Relaxed point defects in ZrPbO4 (P21)

Each is one defect in a periodic cell, named by the atoms that it adds and removes. Nearby atoms may have rearranged, and its site needn't be the most stable one. Unless it was free, the lattice is the bulk crystal's, which may come from another functional.

One interstitial Pb atom (O48Pb13Zr12, charge +3, atomic moments summing to 0.9 μB), loosely relaxed in r2SCAN:
73
Lattice="5.9258 -5.1485 -5.4257 5.9258 5.1485 -5.4257 3.9188 0 11.4182" pbc="T T T"
Pb 10.276 -0.02 -7.89
O 8.652 -1.239 -7.012
O 9.16 1.27 -6.377
O 11.109 -1.128 -6.074
Zr 7.631 0.219 -5.675
Zr 12.633 0.147 -5.335
Zr 9.78 -2.349 -5.118
O 6.137 1.547 -4.743
O 6.036 -3.732 -4.521
O 8.114 -1.306 -4.38
O 11.321 1.447 -4.439
O 8.181 3.856 -4.261
O 8.539 1.269 -3.735
O 5.448 3.802 -3.713
O 10.604 -1.392 -3.383
O 5.186 -1.477 -3.232
Pb 7.011 -2.569 -2.813
Pb 6.988 2.571 -2.819
Pb 9.461 -0.029 -2.248
Pb 4.14 -0.006 -1.876
O 6.001 -4.061 -1.732
O 5.936 1.1 -1.732
O 11.106 1.065 -1.511
O 2.569 -1.349 -1.442
O 7.904 -1.284 -1.36
O 7.886 3.822 -1.358
O 2.858 1.294 -0.758
O 8.384 -3.983 -0.653
O 8.357 1.216 -0.704
O 10.409 -1.241 -0.546
O 13.427 0.885 -0.535
O 5.19 -1.09 -0.389
Zr 1.332 0.099 -0.008
Zr 6.775 0.196 0.145
Zr 3.872 -2.43 0.397
Zr 11.72 0.032 0.357
Zr 9.077 -2.417 0.457
Zr 9.1 2.714 0.451
O 5.387 1.494 0.945
O 10.605 1.501 1.196
O 7.531 -1.326 1.285
O 7.574 3.82 1.314
O 12.753 -1.451 1.387
O 2.668 1.35 1.816
O 7.87 -3.861 1.907
O 7.88 1.291 1.943
O 10.161 -1.192 2.084
O 13.168 1.202 2.076
O 4.611 -1.537 2.196
Pb 6.29 -2.667 2.787
Pb 6.24 2.505 2.756
Pb 11.66 2.542 2.916
Pb 11.508 -2.604 3.054
Pb 3.502 -0.039 3.168
Pb 8.8 5.058 3.226
Pb 8.835 -0.073 3.277
O 5.268 1.003 3.896
O 7.498 -1.553 4.114
O 10.472 1.147 4.065
O 7.374 3.616 4.133
O 10.058 -3.737 4.247
O 4.445 -1.212 4.885
O 9.773 4.087 5.028
O 7.634 1.066 5.129
O 9.812 -1.137 5.273
Zr 8.463 -2.872 5.825
Zr 5.681 0.053 5.771
Zr 8.432 2.93 5.927
O 6.926 -1.488 6.608
Pb 8.648 -0.05 6.682
O 4.666 1.502 6.666
O 4.352 -1.139 7.494
O 7.183 1.092 7.856

O in place of one Zr atom (O49Pb12Zr11, charge +2, atomic moments summing to 1.7 μB), loosely relaxed in r2SCAN:
72
Lattice="5.9258 -5.1485 -5.4257 5.9258 5.1485 -5.4257 3.9188 0 11.4182" pbc="T T T"
Pb 9.963 -0.141 -7.913
O 8.514 -1.418 -6.968
O 8.97 1.154 -6.293
O 10.918 -1.067 -6.171
O 11.875 0.615 -5.689
Zr 7.329 0.154 -5.497
Zr 9.734 -2.447 -5.139
O 11.298 1.191 -4.674
O 6.058 1.488 -4.624
O 6.052 -3.73 -4.515
O 8.098 -1.409 -4.366
O 8.106 3.771 -4.376
O 8.561 1.216 -3.684
O 5.349 3.72 -3.498
O 5.287 -1.599 -3.355
O 10.461 -1.525 -3.301
Pb 7.088 -2.643 -2.855
Pb 6.997 2.526 -2.83
Pb 4.2 -0.048 -2.396
Pb 9.483 -0.022 -2.186
Pb 14.671 -0.033 -2.018
O 5.91 1.069 -1.763
O 11.278 0.999 -1.659
O 2.647 -1.365 -1.553
O 5.615 -3.833 -1.42
O 8.06 3.717 -1.415
O 7.908 -1.382 -1.332
O 13.147 -1.343 -1.152
O 8.367 -3.69 -0.946
O 3.063 1.155 -0.848
O 8.332 1.169 -0.688
O 5.089 -1.058 -0.515
O 10.382 -1.076 -0.392
O 13.59 1.199 -0.425
Zr 1.393 0.153 -0.108
Zr 6.636 0.188 0.086
Zr 3.728 -2.378 0.202
Zr 11.932 0.16 0.285
Zr 9.102 2.766 0.435
Zr 9.072 -2.347 0.553
O 5.409 1.528 0.942
O 10.671 1.554 1.068
O 7.433 -1.257 1.326
O 7.535 3.829 1.421
O 12.751 -1.323 1.505
O 2.654 1.179 1.724
O 7.942 1.423 1.979
O 8.036 -3.672 2.072
O 4.611 -1.745 2.091
O 13.103 1.281 2.182
O 9.938 3.797 2.249
O 9.933 -1.345 2.303
Pb 6.249 2.569 2.803
Pb 6.405 -2.564 2.876
Pb 11.507 -2.642 2.949
Pb 11.519 2.573 2.944
Pb 3.605 -0.126 3.171
Pb 8.784 0.025 3.448
O 5.36 0.923 3.754
O 10.437 -4.026 4.11
O 10.507 1.102 4.067
O 7.281 -1.301 4.308
O 4.515 -1.1 5.007
O 7.66 1.21 4.985
O 9.715 4.037 5.193
O 9.71 -1.085 5.293
Zr 6.025 0.153 5.724
Zr 8.441 2.749 6.111
Zr 8.457 -2.426 6.151
O 4.72 1.54 6.506
O 6.84 -1.346 6.907
O 7.178 1.252 7.599

O in place of one Zr atom (O49Pb12Zr11, charge -2), loosely relaxed in r2SCAN:
72
Lattice="5.9258 -5.1485 -5.4257 5.9258 5.1485 -5.4257 3.9188 0 11.4182" pbc="T T T"
Pb 10.063 -0.17 -7.754
O 8.362 -1.322 -7.003
O 10.942 -1.516 -6.38
O 8.962 1.113 -6.212
O 12.024 0.822 -5.61
Zr 7.291 0.149 -5.476
Zr 9.726 -2.462 -5.17
O 6.018 1.492 -4.594
O 6.071 -3.709 -4.542
O 11.289 1.454 -4.53
O 8.076 -1.405 -4.376
O 8.07 3.727 -4.437
O 8.503 1.26 -3.631
O 5.427 3.884 -3.646
O 5.322 -1.593 -3.384
O 10.407 -1.55 -3.284
Pb 7.139 -2.667 -2.753
Pb 6.921 2.607 -2.783
Pb 4.225 -0.076 -2.385
Pb 9.458 0.016 -2.186
Pb 14.615 -0.114 -2.075
O 5.961 1.022 -1.793
O 2.656 -1.398 -1.576
O 11.289 0.98 -1.645
O 5.62 -3.738 -1.433
O 7.818 -1.178 -1.371
O 8.06 3.72 -1.421
O 8.563 -3.64 -1.063
O 3.012 1.145 -0.886
O 8.371 1.232 -0.594
O 5.061 -1.013 -0.504
O 10.347 -1.075 -0.414
O 13.567 1.119 -0.37
Zr 1.354 0.13 -0.107
Zr 6.698 0.2 0.081
Zr 3.756 -2.384 0.236
Zr 11.885 0.119 0.329
Zr 9.043 -2.424 0.453
Zr 9.029 2.861 0.511
O 5.398 1.512 0.93
O 10.668 1.569 1.092
O 7.407 -1.346 1.228
O 12.734 -1.382 1.502
O 7.598 3.876 1.56
O 2.603 1.122 1.678
O 7.903 1.271 1.988
O 8.15 -3.605 2.141
O 4.562 -1.63 2.129
O 9.996 -1.268 2.215
O 13.132 1.209 2.249
O 10.092 3.868 2.237
Pb 6.361 -2.614 2.748
Pb 6.285 2.606 2.719
Pb 11.547 2.52 2.941
Pb 11.464 -2.647 2.952
Pb 3.596 -0.047 3.239
Pb 8.773 -0.043 3.437
O 5.454 0.931 3.747
O 10.372 -4.032 4.105
O 10.44 1.143 4.107
O 7.248 -1.379 4.252
O 7.188 3.757 4.338
O 4.492 -1.075 5.035
O 7.701 1.14 5.038
O 9.704 4 5.124
O 9.666 -1.103 5.272
Zr 6.028 0.124 5.728
Zr 8.467 -2.484 6.149
Zr 8.42 2.746 6.092
O 4.757 1.545 6.477
O 6.877 -1.381 6.884
O 7.181 1.25 7.636

O in place of one Zr atom (O49Pb12Zr11, charge -4), loosely relaxed in r2SCAN:
72
Lattice="5.9258 -5.1485 -5.4257 5.9258 5.1485 -5.4257 3.9188 0 11.4182" pbc="T T T"
Pb 10.07 -0.174 -7.732
O 8.36 -1.288 -7.021
O 11.558 1.105 -6.639
O 8.916 1.156 -6.19
Zr 7.283 0.161 -5.458
O 11.873 0.574 -5.341
Zr 9.699 -2.498 -5.145
O 6.023 -3.708 -4.771
O 6.007 1.519 -4.602
O 8.163 -1.308 -4.401
O 11.166 1.388 -4.369
O 8.04 3.716 -4.433
O 5.449 3.93 -3.671
O 8.475 1.29 -3.576
O 5.203 -1.449 -3.545
O 10.441 -1.534 -3.292
Pb 7.036 -2.687 -2.675
Pb 6.86 2.626 -2.723
Pb 4.213 -0.052 -2.399
Pb 9.442 0.009 -2.18
Pb 14.613 -0.096 -2.075
O 6.045 0.9 -1.837
O 2.662 -1.391 -1.579
O 11.242 1.01 -1.607
O 8.042 3.766 -1.417
O 7.977 -1.147 -1.14
O 5.022 3.435 -1.063
O 3 1.192 -0.992
O 8.661 -3.752 -0.881
O 8.352 1.314 -0.59
O 5.083 -1.064 -0.51
O 10.446 -1.102 -0.415
O 13.53 1.154 -0.414
Zr 1.367 0.143 -0.133
Zr 6.74 0.181 0.09
Zr 3.73 -2.378 0.277
Zr 11.893 0.138 0.333
Zr 9.044 -2.386 0.458
Zr 9.032 2.893 0.496
O 5.458 1.541 0.888
O 10.655 1.57 1.093
O 7.373 -1.338 1.318
O 12.768 -1.347 1.497
O 2.754 1.066 1.541
O 7.582 3.89 1.552
O 7.927 1.284 1.985
O 8.128 -3.598 2.142
O 4.551 -1.619 2.147
O 10.01 -1.27 2.219
O 13.132 1.236 2.245
O 10.038 3.839 2.248
Pb 6.296 2.606 2.711
Pb 6.338 -2.614 2.787
Pb 11.509 -2.641 2.936
Pb 11.544 2.536 2.936
Pb 3.578 -0.009 3.201
Pb 8.785 -0.034 3.419
O 5.469 0.929 3.705
O 10.43 -4.088 3.999
O 10.439 1.16 4.091
O 7.261 -1.361 4.255
O 7.209 3.764 4.323
O 4.494 -1.061 5.011
O 7.71 1.162 5.006
O 9.717 3.999 5.102
O 9.686 -1.096 5.208
Zr 6.021 0.154 5.688
Zr 8.437 -2.426 6.115
Zr 8.431 2.761 6.078
O 4.798 1.57 6.479
O 6.759 -1.378 6.831
O 7.222 1.294 7.595

O in place of one Zr atom (O49Pb12Zr11, charge +1, atomic moments summing to 2.6 μB), loosely relaxed in r2SCAN:
72
Lattice="5.9258 -5.1485 -5.4257 5.9258 5.1485 -5.4257 3.9188 0 11.4182" pbc="T T T"
Pb 10.014 -0.093 -7.893
O 8.551 -1.41 -6.966
O 10.855 -1.31 -6.252
O 9 1.13 -6.27
O 12.042 0.817 -5.659
Zr 7.341 0.152 -5.483
Zr 9.684 -2.532 -5.092
O 11.345 1.316 -4.652
O 6.059 1.5 -4.625
O 6.052 -3.712 -4.502
O 8.072 3.753 -4.392
O 8.091 -1.405 -4.347
O 8.565 1.229 -3.685
O 5.376 3.787 -3.537
O 5.3 -1.591 -3.361
O 10.461 -1.546 -3.289
Pb 7.129 -2.643 -2.777
Pb 6.976 2.526 -2.829
Pb 4.205 -0.065 -2.39
Pb 9.466 -0.025 -2.188
Pb 14.655 0.014 -1.985
O 5.923 1.051 -1.775
O 11.268 1.006 -1.655
O 2.629 -1.384 -1.564
O 5.642 -3.777 -1.435
O 7.825 -1.226 -1.363
O 8.013 3.676 -1.393
O 13.14 -1.342 -1.173
O 8.475 -3.705 -1.011
O 3.042 1.118 -0.857
O 8.37 1.173 -0.639
O 5.063 -1.044 -0.505
O 10.365 -1.103 -0.412
O 13.575 1.187 -0.379
Zr 1.368 0.152 -0.086
Zr 6.678 0.178 0.073
Zr 3.717 -2.363 0.218
Zr 11.894 0.14 0.287
Zr 9.087 2.765 0.43
Zr 9.032 -2.431 0.463
O 5.428 1.538 0.927
O 10.673 1.556 1.092
O 7.4 -1.335 1.263
O 7.547 3.888 1.387
O 12.748 -1.338 1.481
O 2.625 1.145 1.702
O 7.92 1.34 1.983
O 8.061 -3.623 2.131
O 4.565 -1.684 2.122
O 13.097 1.281 2.197
O 9.97 -1.32 2.25
O 9.819 3.746 2.278
Pb 6.272 2.55 2.782
Pb 11.504 -2.635 2.915
Pb 6.368 -2.539 2.864
Pb 11.496 2.573 2.936
Pb 3.552 -0.085 3.261
Pb 8.807 -0.003 3.429
O 5.399 0.897 3.745
O 10.448 -4.015 4.11
O 10.511 1.101 4.083
O 7.301 -1.315 4.31
O 4.53 -1.123 5.021
O 7.692 1.204 4.986
O 9.702 4.049 5.181
O 9.733 -1.103 5.283
Zr 6.045 0.157 5.7
Zr 8.438 2.753 6.097
Zr 8.461 -2.424 6.178
O 4.726 1.509 6.498
O 6.811 -1.35 6.912
O 7.198 1.263 7.607

O in place of one Zr atom (O49Pb12Zr11, charge -1, atomic moments summing to 0.9 μB), loosely relaxed in r2SCAN:
72
Lattice="5.9258 -5.1485 -5.4257 5.9258 5.1485 -5.4257 3.9188 0 11.4182" pbc="T T T"
Pb 9.997 -0.187 -7.807
O 8.373 -1.36 -7.004
O 10.913 -1.281 -6.248
O 8.962 1.139 -6.241
O 12.022 0.798 -5.659
Zr 7.31 0.148 -5.483
Zr 9.747 -2.453 -5.169
O 11.334 1.328 -4.644
O 6.035 1.482 -4.6
O 6.078 -3.716 -4.526
O 8.098 -1.404 -4.378
O 8.065 3.747 -4.43
O 8.547 1.245 -3.664
O 5.38 3.795 -3.576
O 5.342 -1.596 -3.367
O 10.415 -1.562 -3.267
Pb 7.17 -2.649 -2.787
Pb 6.963 2.572 -2.808
Pb 4.234 -0.066 -2.4
Pb 9.46 0.003 -2.18
Pb 14.609 -0.118 -2.078
O 5.916 1.084 -1.76
O 11.287 0.977 -1.667
O 2.669 -1.39 -1.57
O 5.642 -3.768 -1.434
O 7.8 -1.168 -1.391
O 8.067 3.713 -1.428
O 8.5 -3.654 -1.046
O 3.027 1.161 -0.893
O 8.359 1.238 -0.614
O 5.062 -1.023 -0.506
O 10.333 -1.066 -0.397
O 13.558 1.156 -0.377
Zr 1.368 0.154 -0.126
Zr 6.696 0.194 0.082
Zr 3.724 -2.362 0.215
Zr 11.894 0.128 0.312
Zr 9.033 -2.431 0.461
Zr 9.038 2.844 0.503
O 5.41 1.521 0.923
O 10.679 1.569 1.093
O 7.373 -1.382 1.22
O 12.73 -1.354 1.511
O 7.602 3.854 1.554
O 2.622 1.126 1.679
O 7.898 1.242 1.973
O 8.084 -3.634 2.129
O 4.578 -1.692 2.113
O 9.942 -1.318 2.25
O 13.139 1.229 2.246
O 10.092 3.877 2.237
Pb 6.293 2.592 2.727
Pb 6.375 -2.576 2.831
Pb 11.45 -2.657 2.945
Pb 11.548 2.537 2.941
Pb 3.594 -0.051 3.242
Pb 8.79 -0.02 3.451
O 5.432 0.931 3.748
O 10.367 -4.035 4.106
O 10.467 1.135 4.096
O 7.264 -1.342 4.291
O 7.195 3.763 4.342
O 4.506 -1.085 5.026
O 7.693 1.163 5.029
O 9.707 4.011 5.153
O 9.683 -1.096 5.285
Zr 6.036 0.123 5.735
Zr 8.42 2.753 6.105
Zr 8.48 -2.475 6.157
O 4.736 1.535 6.477
O 6.893 -1.371 6.901
O 7.164 1.245 7.625

O in place of one Zr atom (O49Pb12Zr11, charge -5, atomic moments summing to 0.9 μB), loosely relaxed in r2SCAN:
72
Lattice="5.9258 -5.1485 -5.4257 5.9258 5.1485 -5.4257 3.9188 0 11.4182" pbc="T T T"
Pb 10.062 -0.1 -7.673
O 8.392 -1.38 -7.042
O 10.902 -1.242 -6.117
O 8.694 1.069 -6.144
Zr 7.14 -0.035 -5.422
Zr 9.713 -2.464 -5.161
O 5.985 -3.806 -4.651
O 6.033 1.47 -4.577
O 8.1 3.593 -4.558
O 8.137 -1.443 -4.375
O 5.534 -1.236 -3.699
O 8.611 1.185 -3.571
O 5.336 3.76 -3.514
O 10.435 -1.586 -3.252
Pb 7.044 2.576 -2.86
Pb 6.931 -2.825 -2.542
Pb 4.293 -0.08 -2.442
Pb 9.413 -0.105 -2.119
Pb 14.634 -0.15 -2.025
O 4.881 -3.335 -1.763
O 5.927 1.164 -1.742
O 2.702 -1.402 -1.635
O 11.252 0.907 -1.631
O 8.055 3.793 -1.457
O 8.94 -3.545 -1.217
O 7.77 -1.152 -1.24
O 3.06 1.153 -0.951
O 8.334 1.309 -0.597
O 5.084 -0.96 -0.524
O 10.29 -1.119 -0.371
O 13.519 1.067 -0.374
Zr 1.445 0.11 -0.116
O 6.932 -3.548 -0.01
Zr 3.9 -2.538 0.088
Zr 6.718 0.23 0.106
Zr 11.824 0.072 0.365
Zr 8.895 -2.53 0.492
Zr 9.027 2.887 0.512
O 5.737 -3.514 0.818
O 5.39 1.499 0.971
O 10.614 1.563 1.068
O 12.7 -1.472 1.44
O 7.438 -1.195 1.429
O 2.578 0.987 1.581
O 7.62 3.937 1.597
O 7.932 1.362 1.98
O 4.537 -1.68 2.083
O 10.036 -1.267 2.155
O 12.962 1.065 2.182
O 8.237 -3.514 2.346
O 10.109 3.838 2.262
Pb 6.286 2.589 2.746
Pb 6.308 -2.653 2.799
Pb 11.457 -2.675 2.925
Pb 11.522 2.436 2.993
Pb 3.673 -0.056 3.13
Pb 8.691 -0.119 3.341
O 5.606 0.797 3.699
O 10.447 -4.125 4.072
O 10.316 1.08 4.085
O 7.216 -1.43 4.3
O 7.201 3.698 4.35
O 4.498 -1.1 5.021
O 9.673 -1.287 5.083
O 7.735 1.066 5.074
O 9.712 3.963 5.168
Zr 6.039 0.077 5.747
Zr 8.447 -2.54 6.107
Zr 8.425 2.701 6.12
O 4.716 1.477 6.467
O 6.87 -1.461 6.892
O 7.153 1.193 7.594

O in place of one Pb atom (O49Pb11Zr12, charge +2, atomic moments summing to 1.7 μB), loosely relaxed in r2SCAN:
72
Lattice="5.9258 -5.1485 -5.4257 5.9258 5.1485 -5.4257 3.9188 0 11.4182" pbc="T T T"
Pb 10.172 -0.06 -7.832
O 8.604 -1.345 -7.033
O 9.017 1.195 -6.316
O 10.99 -1.009 -5.865
Zr 7.381 0.161 -5.551
Zr 9.676 -2.475 -5.259
Zr 12.596 0.21 -5.315
O 5.927 -3.778 -4.635
O 8.006 -1.503 -4.533
O 6.088 1.388 -4.497
O 11.276 1.515 -4.376
O 8.178 3.764 -4.371
O 8.422 1.324 -3.829
O 5.267 -1.509 -3.549
O 5.433 3.71 -3.487
O 10.084 -1.418 -3.053
Pb 6.944 -2.687 -2.958
Pb 6.971 2.47 -2.64
O 9.277 -0.591 -2.393
Pb 4.224 -0.074 -2.387
Pb 14.701 -0.086 -2.096
O 5.852 -3.965 -1.691
O 8.25 -1.237 -1.713
O 2.639 -1.345 -1.601
O 5.542 1.366 -1.506
O 7.847 3.927 -1.352
O 12.018 1.17 -1.212
O 2.851 1.207 -0.94
O 8.282 -3.852 -0.73
O 8.021 1.387 -0.676
O 5.201 -1.061 -0.643
O 13.314 1.112 -0.515
O 10.588 -1.372 -0.426
Zr 1.339 0.07 -0.069
Zr 3.832 -2.392 0.222
Zr 6.583 0.315 0.218
Zr 9.231 -2.487 0.468
Zr 11.711 -0.095 0.529
Zr 9.028 2.74 0.488
O 7.573 -1.331 1.031
O 10.484 1.422 1.158
O 5.304 1.673 1.151
O 7.391 3.832 1.335
O 12.836 -1.502 1.504
O 2.58 1.193 1.714
O 7.908 -3.854 1.918
O 4.735 -1.26 1.989
O 7.786 1.224 1.997
O 10.164 -1.249 2.178
O 13.038 1.137 2.166
O 9.936 3.705 2.255
Pb 6.368 -2.462 2.586
Pb 6.294 2.539 2.912
Pb 11.577 2.512 2.919
Pb 11.571 -2.715 3.043
Pb 3.516 -0.028 3.222
Pb 8.873 -0.007 3.373
O 5.166 1.115 3.96
O 7.34 -1.379 4.126
O 10.143 -3.835 4.183
O 10.425 1.225 4.151
O 7.31 3.76 4.253
O 4.438 -1.156 4.967
O 7.633 1.155 4.978
O 9.714 -1.057 5.184
O 9.71 4.008 5.186
Zr 6 0.103 5.717
Zr 8.482 -2.418 5.998
Zr 8.497 2.66 6.118
O 6.797 -1.49 6.742
O 4.714 1.362 6.704
O 7.175 1.126 7.588

O in place of one Pb atom (O49Pb11Zr12, charge -2), loosely relaxed in r2SCAN:
72
Lattice="5.9258 -5.1485 -5.4257 5.9258 5.1485 -5.4257 3.9188 0 11.4182" pbc="T T T"
Pb 10.138 -0.059 -7.892
O 8.555 -1.301 -7.018
O 9.049 1.242 -6.44
O 10.969 -1.022 -5.899
Zr 7.401 0.245 -5.544
Zr 12.595 0.176 -5.349
Zr 9.674 -2.366 -5.137
O 6.051 -3.662 -4.677
O 5.971 1.423 -4.65
O 11.349 1.556 -4.558
O 7.965 -1.43 -4.507
O 8.151 3.869 -4.349
O 8.491 1.334 -3.986
O 5.198 -1.546 -3.433
O 5.331 3.565 -3.394
O 10.19 -1.579 -3.07
Pb 6.965 -2.613 -2.906
Pb 7.099 2.408 -2.852
O 9.311 -0.715 -2.354
Pb 4.209 -0.018 -2.366
Pb 14.755 0.011 -1.989
O 5.967 -4.139 -1.829
O 5.907 1.077 -1.719
O 8.386 -1.486 -1.594
O 2.611 -1.308 -1.58
O 11.255 1.117 -1.535
O 7.864 3.813 -1.39
O 13.192 -1.296 -1.171
O 3.101 1.223 -0.846
O 8.315 -3.941 -0.677
O 5.13 -1.052 -0.589
O 8.143 1.266 -0.566
O 10.604 -1.291 -0.183
Zr 1.434 0.178 -0.099
Zr 11.857 0.212 0.148
Zr 6.596 0.275 0.2
Zr 3.797 -2.422 0.272
Zr 9.161 -2.415 0.491
Zr 9.028 2.7 0.495
O 7.448 -1.381 1.094
O 5.335 1.64 1.052
O 10.578 1.463 1.182
O 7.351 3.769 1.262
O 12.788 -1.301 1.518
O 2.61 1.248 1.739
O 7.878 -3.915 1.946
O 4.654 -1.391 2.076
O 7.785 1.236 2.055
O 13.13 1.293 2.112
O 9.755 -1.568 2.427
O 9.8 3.631 2.364
Pb 6.276 -2.632 2.732
Pb 11.573 -2.571 2.914
Pb 11.559 2.539 2.93
Pb 6.25 2.605 2.888
Pb 3.49 -0.052 3.222
Pb 8.768 -0.018 3.483
O 5.192 1.072 3.886
O 10.585 -4.08 4.032
O 10.48 1.123 4.069
O 7.185 -1.313 4.21
O 7.783 -3.96 4.966
O 7.596 1.243 4.971
O 4.393 -1.1 5.054
O 9.664 -1.032 5.267
O 9.725 4.065 5.279
Zr 5.967 0.145 5.689
Zr 8.413 -2.4 6.094
Zr 8.439 2.747 6.148
O 4.697 1.398 6.643
O 6.734 -1.374 6.832
O 7.201 1.241 7.591

O in place of one Pb atom (O49Pb11Zr12, charge -4), loosely relaxed in r2SCAN:
72
Lattice="5.9258 -5.1485 -5.4257 5.9258 5.1485 -5.4257 3.9188 0 11.4182" pbc="T T T"
Pb 10.248 -0.004 -7.904
O 8.616 -1.257 -7.112
O 9.071 1.26 -6.473
O 11.033 -0.986 -5.946
Zr 7.414 0.235 -5.608
Zr 12.644 0.256 -5.405
Zr 9.741 -2.376 -5.221
O 6.097 -3.645 -4.661
O 6.005 1.427 -4.701
O 8.018 -1.444 -4.633
O 11.408 1.631 -4.613
O 8.096 3.872 -4.356
O 8.494 1.291 -4.003
O 5.306 -1.564 -3.364
O 5.333 3.54 -3.407
O 10.285 -1.51 -3.231
Pb 7.131 2.396 -2.855
Pb 7.229 -2.425 -2.757
Pb 4.202 -0.053 -2.377
O 9.238 -1.52 -2.268
Pb 14.742 0.029 -2.005
O 6.091 -4.093 -1.888
O 5.93 1.028 -1.788
O 2.582 -1.313 -1.594
O 11.345 0.948 -1.631
O 7.878 3.847 -1.411
O 3.058 1.276 -0.949
O 7.45 -1.536 -0.786
O 8.459 -3.975 -0.665
O 8.177 1.334 -0.638
O 4.9 -0.879 -0.416
O 10.539 -1.216 -0.15
Zr 1.442 0.228 -0.104
Zr 6.702 0.193 0.124
Zr 11.889 0.192 0.16
Zr 3.772 -2.419 0.298
Zr 9.036 -2.292 0.487
Zr 9.024 2.754 0.472
O 5.402 1.608 0.918
O 10.648 1.544 1.093
O 7.389 3.873 1.232
O 12.813 -1.321 1.432
O 7.467 -1.147 1.61
O 2.688 1.266 1.68
O 7.916 -3.822 1.929
O 7.912 1.397 2.02
O 13.146 1.282 2.109
O 4.486 -1.607 2.214
O 9.866 3.725 2.312
O 9.841 -1.506 2.401
Pb 6.26 -2.629 2.808
Pb 6.237 2.625 2.772
Pb 11.606 -2.569 2.871
Pb 11.554 2.534 2.915
Pb 3.521 -0.022 3.196
Pb 8.679 -0.064 3.43
O 5.344 0.95 3.754
O 10.558 -4.041 4.004
O 10.449 1.108 4.008
O 7.305 3.812 4.216
O 7.192 -1.374 4.351
O 7.808 -3.96 4.993
O 4.436 -1.099 5.045
O 7.625 1.207 4.969
O 9.678 -1.034 5.25
O 9.739 4.089 5.261
Zr 5.982 0.145 5.702
Zr 8.48 -2.403 6.148
Zr 8.471 2.738 6.101
O 4.728 1.48 6.539
O 6.809 -1.33 6.921
O 7.228 1.249 7.571

O in place of one Pb atom (O49Pb11Zr12, charge -6), loosely relaxed in r2SCAN:
72
Lattice="5.9258 -5.1485 -5.4257 5.9258 5.1485 -5.4257 3.9188 0 11.4182" pbc="T T T"
Pb 10.178 -0.119 -7.951
O 8.568 -1.25 -7.008
O 9.036 1.286 -6.545
O 11.069 -1.122 -5.937
Zr 7.428 0.218 -5.59
Zr 12.611 0.173 -5.407
Zr 9.763 -2.343 -5.016
O 6.044 -3.67 -4.68
O 5.988 1.327 -4.661
O 11.367 1.549 -4.617
O 8.037 -1.362 -4.469
O 8.147 3.877 -4.345
O 8.538 1.343 -4.126
O 5.08 -1.561 -3.456
O 5.366 3.455 -3.389
O 10.469 -1.614 -3.254
Pb 6.97 -2.517 -2.77
Pb 7.198 2.325 -2.784
Pb 4.188 -0.02 -2.356
O 8.736 -0.204 -2.033
Pb 14.729 -0.034 -1.998
O 5.95 -4.235 -1.854
O 5.888 1.025 -1.744
O 2.627 -1.255 -1.488
O 11.216 1.102 -1.52
O 7.918 3.919 -1.398
O 8.037 -1.075 -1.247
O 3.074 1.293 -0.887
O 8.335 -3.845 -0.708
O 5.182 -1.138 -0.606
O 8.008 1.514 -0.521
O 10.568 -1.308 -0.215
Zr 1.465 0.22 -0.07
Zr 6.635 0.205 0.149
Zr 3.774 -2.401 0.225
Zr 11.861 0.173 0.157
Zr 9.138 -2.394 0.534
Zr 9.088 2.763 0.531
O 5.288 1.36 0.981
O 10.545 1.388 1.144
O 7.453 -1.347 1.265
O 7.452 3.848 1.262
O 12.81 -1.352 1.48
O 2.623 1.244 1.699
O 7.889 -3.895 1.928
O 13.124 1.205 2.016
O 7.809 1.295 2.04
O 4.581 -1.507 2.11
O 9.821 -1.551 2.425
O 9.879 3.654 2.372
Pb 6.261 -2.672 2.741
Pb 6.231 2.609 2.784
Pb 11.605 -2.605 2.97
Pb 11.627 2.491 2.978
Pb 3.52 -0.003 3.168
Pb 8.736 -0.044 3.462
O 5.27 1.005 3.839
O 10.535 -4.098 4.043
O 10.404 1.123 4.08
O 7.194 -1.356 4.241
O 7.266 3.79 4.251
O 7.746 -3.972 4.917
O 4.435 -1.101 5.034
O 7.62 1.206 4.989
O 9.706 -1.12 5.258
O 9.739 4.043 5.319
Zr 5.981 0.146 5.694
Zr 8.418 -2.422 6.089
Zr 8.492 2.695 6.152
O 4.683 1.389 6.599
O 6.715 -1.398 6.786
O 7.182 1.201 7.549
